Computed properties of NaLi2BN2 (I4/mmm)

This crystal was modelled from KLi2BN2 (I4/mmm; itself a constructed crystal) by replacing K by Na.

How was it computed?
r2SCAN: meta-GGA DFT (VASP), gave the structure
HSE06: hybrid DFT (Quantum ESPRESSO), at the r2SCAN geometry
PBEsol: plane-wave DFT (Quantum ESPRESSO), relaxed for itself
LDA+SOC: plane-wave DFT (GPAW), at the r2SCAN geometry

Computing times, on virtual CPUs of a shared Intel Xeon server
Method | k-points | One run
r2SCAN (VASP) | 7×7×7 | not given
PBEsol (Quantum ESPRESSO) | 7×7×7 | 51 s on 1 CPU
LDA+SOC (GPAW) | 7×7×7 | not given
r2SCAN+D3(BJ) (GPAW) | 7×7×7 | not given
HLE17 (VASP) | 7×7×7 | not given
HSEsol (VASP) | 4×4×4 | not given
HSE06 (Quantum ESPRESSO) | 4×4×4 | 15 min on 2 CPUs
RPA@r2SCAN (VASP) | n/a | not given
HSE06+BSE (VASP) | 10×10×10 | not given
One run is the wall time to compute the 6-atom cell from scratch, at fixed geometry with those k-points, plus any analysis of its bands, orbitals and charges, which differs between methods. The time of a method with +BSE in its name includes its semilocal bands and screening, but not the run whose gap it borrows. The RPA's time for a cell covers about twenty starts of its program, on the primitive cell and several k-meshes, which count as one run.

A machine-learned potential finds that this structure, once disturbed, distorts and gains at least 6 meV per atom.

Where are the atoms?
The crystal is tetragonal (I4/mmm). Its primitive cell in fractional coordinates:
a, b, c = 3.612, 3.612, 5.392 Å; α, β, γ = 109.57°, 109.57°, 90°
Li 0.75 0.25 0.5
Li 0.25 0.75 0.5
B 0.5 0.5 0
N 0.6405 0.6405 0.2811
N 0.3595 0.3595 0.7189
Na 0 0 0

What does the calculation predict?
Property | Method and value
Band gap (eV) | r2SCAN gives 2.91, HSE06 gives 3.45, PBEsol gives 2.20, LDA+SOC gives 2.17
Formation energy (eV/atom) | r2SCAN gives −0.922, PBEsol gives −0.787
Volume per atom (Å³) | r2SCAN gives 10.33, PBEsol gives 10.39
Mean static permittivity | PBEsol gives 14.5
Harmonic-mean electron mass (m_e) | r2SCAN gives 0.507, PBEsol gives 0.490
Long-wavelength refractive index | PBEsol gives 1.86

In r2SCAN the gap is indirect; the valence edge is mainly N p; the conduction edge is mainly Na s and N s. Excitons were added by the Bethe-Salpeter equation (HSE06+BSE, in VASP), on r2SCAN bands moved rigidly to the gap of HSE06. In tests, such excitons' binding energies lay 10 to 90% above those of published calculations. The ions are held still. In a polar crystal their screening weakens the real binding, at times severalfold if it is well under 1 eV. The equation's k-mesh and limited bands can put its refractive index 5% off, or 10% near the absorption edge. HSE06's gap is often 1 to 3 eV too narrow in a wide-gap crystal, and about 1 eV in a thin film, which puts the excitons too low by as much, and an index up to 15% too high. In HSE06+BSE, the lowest direct exciton's binding energy is 0.83 eV and the mean refractive index at 589 nm is 1.95. The binding energy counts from the smallest direct gap, and that exciton is dark or weak.

What is known of its stability?
At 0 K, PBEsol in the program VASP finds it unstable against strain. The RPA's numerical error is about 5 meV per atom in a crystal with a clear gap and 15 in one without, or at times three times that, so it doesn't resolve smaller differences. In RPA@r2SCAN (VASP), at the r2SCAN geometry, this crystal's formation energy from the elements is −0.841 eV/atom.